Relaxed structures from a DFT study of the aqueous equilibrium [Zn(H2O)6]²⁺ + NCS⁻ ⇌ [Zn(NCS)(H2O)5]⁺ + H2O; ligand, in any protonation state: thiocyanate

They can include metastable forms and fragments. Learned potentials proposed many of the starting structures.

A dissolved species (1 C, 10 H, 1 N, 5 O, 1 S and 1 Zn atoms, charge +1, singlet), relaxed in B3LYP-D4 in a continuum of water:
19
pbc="F F F"
Zn -0.046 0.055 0.052
S -1.978 -3.867 2.048
C -1.324 -2.537 1.384
N -0.849 -1.569 0.901
O 0.874 1.781 -0.869
O -1.476 1.459 0.874
O 1.221 0.514 1.736
O -1.293 -0.087 -1.709
O 1.555 -1.008 -0.964
H 1.331 1.596 -1.705
H 0.253 2.5 -1.068
H -1.073 2.219 1.323
H -2.075 1.842 0.212
H 2.018 1.023 1.515
H 1.538 -0.264 2.222
H -0.869 0.197 -2.535
H -1.626 -0.982 -1.889
H 2.42 -0.906 -0.535
H 1.4 -1.966 -0.993

A dissolved species (1 C, 8 H, 1 N, 4 O, 1 S and 1 Zn atoms, charge +1, singlet), relaxed in B3LYP-D4 in a continuum of water:
16
pbc="F F F"
Zn 0.028 0.029 0.018
S 2.463 3.626 1.923
C 1.634 2.397 1.274
N 1.029 1.499 0.8
O -1.203 0.333 -1.611
O -1.736 0.33 1.211
O 0.147 -1.882 0.785
O 1.573 -0.58 -1.341
H -1.001 -0.185 -2.408
H -2.159 0.241 -1.463
H -1.553 0.477 2.153
H -2.397 -0.381 1.185
H 0.571 -2.555 0.227
H -0.687 -2.275 1.095
H 1.974 0.156 -1.832
H 1.315 -1.229 -2.016

A dissolved species (1 C, 6 H, 1 N, 3 O, 1 S and 1 Zn atoms, charge +1, singlet), relaxed in B3LYP-D4 in a continuum of water:
13
pbc="F F F"
Zn -0.003 0.002 -0.001
S 3.635 2.649 -1.354
C 2.386 1.741 -0.891
N 1.469 1.073 -0.553
O -1.584 -0.005 -1.266
O -0.83 0.518 1.774
O 0.41 -1.967 0.236
H -2.321 -0.597 -1.034
H -1.379 -0.187 -2.2
H -1.613 0.014 2.053
H -1.063 1.457 1.879
H 1.198 -2.175 0.767
H -0.305 -2.523 0.589

A dissolved species (1 C, 6 H, 1 N, 3 O, 1 S and 1 Zn atoms, charge +1, singlet), relaxed in B3LYP-D4 in a continuum of water:
13
pbc="F F F"
Zn -0.073 0.043 -0.053
S 3.663 2.575 -1.358
C 2.374 1.714 -0.917
N 1.427 1.081 -0.593
O -1.652 0.052 -1.319
O -0.993 0.627 1.655
O 0.309 -1.936 0.171
H -2.438 -0.445 -1.031
H -1.47 -0.239 -2.229
H -0.507 1.264 2.206
H -1.28 -0.082 2.256
H 1.068 -2.167 0.734
H -0.43 -2.489 0.477

A dissolved species with 12 outer waters (1 C, 34 H, 1 N, 17 O, 1 S and 1 Zn atoms, charge +1, singlet), relaxed in B3LYP-D4 in a continuum of water:
55
pbc="F F F"
Zn -1.398 0.164 0.216
S -1.815 -4.121 2.104
C -2.077 -2.664 1.413
N -2.22 -1.608 0.909
O -0.441 1.923 -0.55
O -2.964 1.335 1.087
O -0.256 0.391 2.053
O -2.667 0.084 -1.581
O 0.151 -0.886 -0.808
H -0.033 1.815 -1.447
H -0.99 2.75 -0.602
H -2.673 1.878 1.856
H -3.429 1.919 0.454
H 0.554 0.926 1.886
H 0.053 -0.461 2.467
H -2.168 0.025 -2.447
H -3.228 -0.707 -1.546
H 1.065 -0.569 -0.607
H 0.185 -1.853 -0.632
O 0.714 1.64 -2.998
H 0.864 2.473 -3.469
H 1.598 1.181 -2.961
O 2.73 -0.185 -0.132
H 2.552 0.603 0.425
H 2.813 -0.969 0.464
O 0.664 -1.887 3.174
H 1.41 -2.134 2.572
H 0.017 -2.607 3.065
O 2.592 -2.484 1.321
H 1.999 -2.998 0.728
H 3.348 -3.075 1.551
O -1.796 2.274 3.375
H -1.308 3.111 3.361
H -1.147 1.595 3.076
O 1.714 2.044 1.118
H 1.993 2.896 1.485
H 0.992 2.23 0.47
O 4.738 -4.058 2.052
H 4.472 -4.934 2.373
H 5.354 -4.244 1.325
O -1.948 4.152 -0.813
H -2.797 3.687 -0.997
H -2.092 4.617 0.025
O -1.273 -0.014 -3.841
H -1.738 0.373 -4.598
H -0.532 0.61 -3.64
O 3.019 0.257 -2.791
H 3.832 0.756 -2.963
H 3.028 0.067 -1.821
O 0.575 -3.591 -0.236
H -0.074 -4.003 0.367
H 0.693 -4.223 -0.963
O -4.034 2.443 -1.244
H -4.955 2.475 -1.541
H -3.665 1.578 -1.543
